Relaxed structures from a DFT study of CH3CH2CH2CH adsorbed on Ru/Si-terminated CsCl-type RuSi(110)

They can include metastable forms and reference structures, such as a clean host or a free molecule. Learned potentials proposed many of the starting structures, and made any amorphous part.

A slab (C4H8Ru32Si32), relaxed in rev-vdW-DF2 with the first 32 atoms held:
76
Lattice="10.1525 0 0 -3.3842 9.5719 0 0 0 25" pbc="T T F"
Ru 0.846 1.196 6
Si 3.384 1.196 6
Ru 5.922 1.196 6
Si 8.46 1.196 6
Si 0 3.59 6
Ru 2.538 3.59 6
Si 5.076 3.59 6
Ru 7.614 3.59 6
Ru -0.846 5.982 6
Si 1.692 5.982 6
Ru 4.23 5.982 6
Si 6.768 5.982 6
Si -1.692 8.375 6
Ru 0.846 8.375 6
Si 3.384 8.375 6
Ru 5.922 8.375 6
Si 0 0 8.072
Ru 2.538 0 8.072
Si 5.076 0 8.072
Ru 7.614 0 8.072
Ru -0.846 2.393 8.072
Si 1.692 2.393 8.072
Ru 4.23 2.393 8.072
Si 6.768 2.393 8.072
Si -1.692 4.786 8.072
Ru 0.846 4.786 8.072
Si 3.384 4.786 8.072
Ru 5.922 4.786 8.072
Ru -2.538 7.179 8.072
Si 0 7.179 8.072
Ru 2.538 7.179 8.072
Si 5.076 7.179 8.072
Ru 0.823 1.212 10.083
Ru 5.924 1.194 10.085
Ru 2.537 3.585 10.084
Ru 7.621 3.604 10.087
Ru 4.246 5.977 10.085
Ru 0.849 8.362 10.138
Ru 5.911 8.389 10.078
Si 3.383 1.206 10.159
Si 8.457 1.2 10.181
Si 0.007 3.586 10.192
Si 5.083 3.585 10.182
Ru -0.812 5.996 10.163
Si 1.714 5.987 10.184
Si 6.764 5.986 10.169
Si -1.722 8.398 10.171
Si 3.39 8.383 10.155
Ru 2.507 0.076 12.105
Ru 4.237 2.36 12.12
Ru 9.277 2.406 12.129
Ru 5.947 4.779 12.133
Ru 7.537 7.189 12.114
Ru 4.205 9.55 12.12
Si 10.142 0.013 12.239
Si 6.749 2.373 12.242
Ru 0.992 4.731 12.158
Si 3.479 4.723 12.225
Si -1.675 4.789 12.205
Ru 2.607 7.1 12.169
Si 1.682 2.41 12.323
Si 5.043 7.158 12.346
Si -0.2 7.35 12.322
Si 1.676 9.525 12.262
C 0.997 6.637 13.558
H 0.816 5.499 13.836
H -1.638 6.793 14.906
H 1.205 8.292 14.921
C 1.236 7.189 14.967
H 2.261 6.913 15.277
C -1.189 7.181 15.836
H -1.226 8.28 15.78
H 0.263 5.582 16.05
C 0.242 6.687 16.029
H -1.833 6.86 16.668
H 0.615 7.018 17.012

A slab (C4H8Ru32Si32), relaxed in rev-vdW-DF2 with the first 32 atoms held:
76
Lattice="10.1525 0 0 -3.3842 9.5719 0 0 0 25" pbc="T T F"
Ru 0.846 1.196 6
Si 3.384 1.196 6
Ru 5.922 1.196 6
Si 8.46 1.196 6
Si 0 3.59 6
Ru 2.538 3.59 6
Si 5.076 3.59 6
Ru 7.614 3.59 6
Ru -0.846 5.982 6
Si 1.692 5.982 6
Ru 4.23 5.982 6
Si 6.768 5.982 6
Si -1.692 8.375 6
Ru 0.846 8.375 6
Si 3.384 8.375 6
Ru 5.922 8.375 6
Si 0 0 8.072
Ru 2.538 0 8.072
Si 5.076 0 8.072
Ru 7.614 0 8.072
Ru -0.846 2.393 8.072
Si 1.692 2.393 8.072
Ru 4.23 2.393 8.072
Si 6.768 2.393 8.072
Si -1.692 4.786 8.072
Ru 0.846 4.786 8.072
Si 3.384 4.786 8.072
Ru 5.922 4.786 8.072
Ru -2.538 7.179 8.072
Si 0 7.179 8.072
Ru 2.538 7.179 8.072
Si 5.076 7.179 8.072
Ru 5.9 1.211 10.085
Ru 2.526 3.578 10.087
Ru 7.595 3.594 10.077
Ru -0.837 5.967 10.085
Ru 4.232 5.981 10.085
Ru 0.848 8.376 10.084
Ru 5.937 8.374 10.136
Ru 0.843 1.16 10.158
Si 3.39 1.193 10.194
Si 8.431 1.216 10.172
Si -0.003 3.592 10.169
Si 5.071 3.592 10.181
Si 1.7 5.978 10.182
Si 6.763 5.97 10.154
Si -1.689 8.352 10.185
Si 3.377 8.375 10.162
Ru 7.545 0.007 12.107
Ru 4.21 2.421 12.13
Ru 9.273 2.464 12.114
Ru 0.862 4.765 12.132
Ru 5.932 4.817 12.121
Ru 2.571 7.186 12.122
Si 1.691 2.37 12.215
Si 6.756 2.399 12.246
Si 3.394 4.813 12.245
Ru -2.442 7.144 12.168
Si 0.088 7.11 12.215
Ru -0.753 9.462 12.152
Si 5.059 0.011 12.316
Si 9.95 0.142 12.326
Si -1.684 4.829 12.338
Si 5.119 7.214 12.26
C -2.552 8.788 13.581
H -1.51 9.264 13.854
H 5.971 8.283 14.883
C 7.046 8.516 14.983
H 7.656 6.454 15.175
H -0.327 7.727 15.155
H -3.045 9.45 15.577
C -2.406 7.39 15.754
C -0.938 7.668 16.069
H -0.82 8.621 16.61
H -0.511 6.871 16.693
H 7.19 7.232 16.694

A slab (C4H8Ru32Si32), relaxed in rev-vdW-DF2 with the first 32 atoms held:
76
Lattice="10.1525 0 0 -3.3842 9.5719 0 0 0 25" pbc="T T F"
Ru 0.846 1.196 6
Si 3.384 1.196 6
Ru 5.922 1.196 6
Si 8.46 1.196 6
Si 0 3.59 6
Ru 2.538 3.59 6
Si 5.076 3.59 6
Ru 7.614 3.59 6
Ru -0.846 5.982 6
Si 1.692 5.982 6
Ru 4.23 5.982 6
Si 6.768 5.982 6
Si -1.692 8.375 6
Ru 0.846 8.375 6
Si 3.384 8.375 6
Ru 5.922 8.375 6
Si 0 0 8.072
Ru 2.538 0 8.072
Si 5.076 0 8.072
Ru 7.614 0 8.072
Ru -0.846 2.393 8.072
Si 1.692 2.393 8.072
Ru 4.23 2.393 8.072
Si 6.768 2.393 8.072
Si -1.692 4.786 8.072
Ru 0.846 4.786 8.072
Si 3.384 4.786 8.072
Ru 5.922 4.786 8.072
Ru -2.538 7.179 8.072
Si 0 7.179 8.072
Ru 2.538 7.179 8.072
Si 5.076 7.179 8.072
Ru 0.852 1.181 10.138
Ru 5.911 1.211 10.077
Ru 2.539 3.587 10.085
Ru 7.592 3.605 10.083
Ru -0.846 5.979 10.083
Ru 4.236 5.997 10.087
Ru 0.861 8.371 10.086
Si 3.392 1.204 10.155
Si 8.43 1.219 10.171
Si -0.002 3.598 10.161
Si 5.072 3.593 10.181
Si 1.698 5.977 10.182
Si 6.775 5.977 10.191
Si -1.667 8.382 10.184
Si 3.379 8.378 10.17
Ru 5.955 8.389 10.158
Ru 7.534 0.009 12.114
Ru 4.205 2.373 12.12
Ru 9.275 2.46 12.105
Ru 0.851 4.754 12.121
Ru 5.89 4.797 12.129
Ru -2.398 7.13 12.148
Ru 2.562 7.171 12.134
Si 6.758 2.404 12.245
Si 3.363 4.766 12.245
Si 0.094 7.119 12.223
Si 5.094 7.184 12.208
Ru -0.776 9.495 12.176
Si 9.947 0.149 12.308
Si 1.676 2.345 12.261
Si 8.446 4.801 12.316
Si 1.656 9.551 12.353
C -2.382 9.041 13.562
H -2.483 7.9 13.838
H 1.164 1.161 14.872
C 1.071 0.066 14.969
H 6.187 7.24 15.293
H 9.097 0.136 15.355
H -1.392 9.282 15.467
C 6.619 9.319 15.853
C 6.437 7.839 16.183
H 7.353 7.414 16.625
H -0.037 0.32 16.789
H 5.62 7.697 16.904

A slab (C4H8Ru32Si32), relaxed in rev-vdW-DF2 with the first 32 atoms held:
76
Lattice="10.1525 0 0 -3.3842 9.5719 0 0 0 25" pbc="T T F"
Ru 0.846 1.196 6
Si 3.384 1.196 6
Ru 5.922 1.196 6
Si 8.46 1.196 6
Si 0 3.59 6
Ru 2.538 3.59 6
Si 5.076 3.59 6
Ru 7.614 3.59 6
Ru -0.846 5.982 6
Si 1.692 5.982 6
Ru 4.23 5.982 6
Si 6.768 5.982 6
Si -1.692 8.375 6
Ru 0.846 8.375 6
Si 3.384 8.375 6
Ru 5.922 8.375 6
Si 0 0 8.072
Ru 2.538 0 8.072
Si 5.076 0 8.072
Ru 7.614 0 8.072
Ru -0.846 2.393 8.072
Si 1.692 2.393 8.072
Ru 4.23 2.393 8.072
Si 6.768 2.393 8.072
Si -1.692 4.786 8.072
Ru 0.846 4.786 8.072
Si 3.384 4.786 8.072
Ru 5.922 4.786 8.072
Ru -2.538 7.179 8.072
Si 0 7.179 8.072
Ru 2.538 7.179 8.072
Si 5.076 7.179 8.072
Ru 0.851 1.18 10.139
Ru 5.91 1.211 10.076
Ru 2.539 3.586 10.085
Ru 7.592 3.605 10.083
Ru -0.847 5.979 10.085
Ru 4.236 5.997 10.087
Ru 0.861 8.369 10.086
Si 3.393 1.205 10.154
Si 8.43 1.219 10.17
Si -0.002 3.598 10.161
Si 5.073 3.593 10.181
Si 1.699 5.977 10.182
Si 6.775 5.978 10.192
Si -1.668 8.381 10.185
Si 3.379 8.378 10.17
Ru 5.956 8.388 10.159
Ru 7.535 0.01 12.113
Ru 4.206 2.373 12.12
Ru 9.275 2.462 12.105
Ru 0.853 4.753 12.121
Ru 5.892 4.798 12.129
Ru 2.564 7.171 12.134
Si 6.758 2.404 12.246
Si 3.364 4.766 12.244
Ru -2.395 7.129 12.155
Si 0.096 7.118 12.223
Si 5.095 7.185 12.21
Ru -0.772 9.497 12.173
Si 9.946 0.153 12.306
Si 1.676 2.344 12.262
Si 8.447 4.801 12.317
Si 1.659 9.552 12.353
C -2.376 9.04 13.549
H -2.498 7.895 13.836
H 1.107 1.149 14.888
C 1.086 0.047 14.961
H -1.345 9.312 15.431
H 5.737 9.501 15.367
H 6.649 8.087 15.91
C 6.68 9.19 15.852
H 0.003 1.315 17.213
C 0.003 0.215 17.254
H -2.457 9.471 17.761
H 5.922 9.474 17.876

A slab (C4H8Ru32Si32), relaxed in rev-vdW-DF2 with the first 32 atoms held:
76
Lattice="10.1525 0 0 -3.3842 9.5719 0 0 0 25" pbc="T T F"
Ru 0.846 1.196 6
Si 3.384 1.196 6
Ru 5.922 1.196 6
Si 8.46 1.196 6
Si 0 3.59 6
Ru 2.538 3.59 6
Si 5.076 3.59 6
Ru 7.614 3.59 6
Ru -0.846 5.982 6
Si 1.692 5.982 6
Ru 4.23 5.982 6
Si 6.768 5.982 6
Si -1.692 8.375 6
Ru 0.846 8.375 6
Si 3.384 8.375 6
Ru 5.922 8.375 6
Si 0 0 8.072
Ru 2.538 0 8.072
Si 5.076 0 8.072
Ru 7.614 0 8.072
Ru -0.846 2.393 8.072
Si 1.692 2.393 8.072
Ru 4.23 2.393 8.072
Si 6.768 2.393 8.072
Si -1.692 4.786 8.072
Ru 0.846 4.786 8.072
Si 3.384 4.786 8.072
Ru 5.922 4.786 8.072
Ru -2.538 7.179 8.072
Si 0 7.179 8.072
Ru 2.538 7.179 8.072
Si 5.076 7.179 8.072
Ru 0.842 1.195 10.083
Ru 5.906 1.197 10.138
Ru 2.528 3.603 10.086
Ru 7.612 3.59 10.085
Ru -0.834 5.993 10.087
Ru 4.248 5.977 10.077
Ru 5.944 8.36 10.083
Si 3.382 1.222 10.184
Si 8.47 1.198 10.161
Si -0.007 3.594 10.182
Si 5.081 3.6 10.155
Si 1.697 5.979 10.17
Si 6.773 5.98 10.181
Si -1.699 8.38 10.192
Ru 0.848 8.411 10.159
Si 3.415 8.355 10.171
Ru 2.445 0.117 12.15
Ru 9.275 2.388 12.121
Ru 0.831 4.807 12.134
Ru 5.912 4.756 12.12
Ru 2.574 7.108 12.114
Ru -2.517 7.153 12.129
Ru 4.305 9.566 12.105
Ru 4.134 2.434 12.174
Si 1.604 2.462 12.223
Si 8.449 4.76 12.245
Si -0.001 7.198 12.208
Si 5.09 7.173 12.245
Si 6.729 2.362 12.259
Si 1.905 9.43 12.311
Si -3.364 9.564 12.317
Si 3.376 4.745 12.353
C 4.242 0.77 13.562
H 3.206 0.281 13.839
H 5.763 1.535 14.868
C 4.774 1.057 14.967
H -0.244 8.218 15.298
H 2.225 8.677 15.374
H 4.111 1.794 15.459
C 1.529 9.383 15.862
C 0.214 8.678 16.187
H -0.52 9.379 16.615
H 5.4 0.132 16.799
H 0.374 7.873 16.918
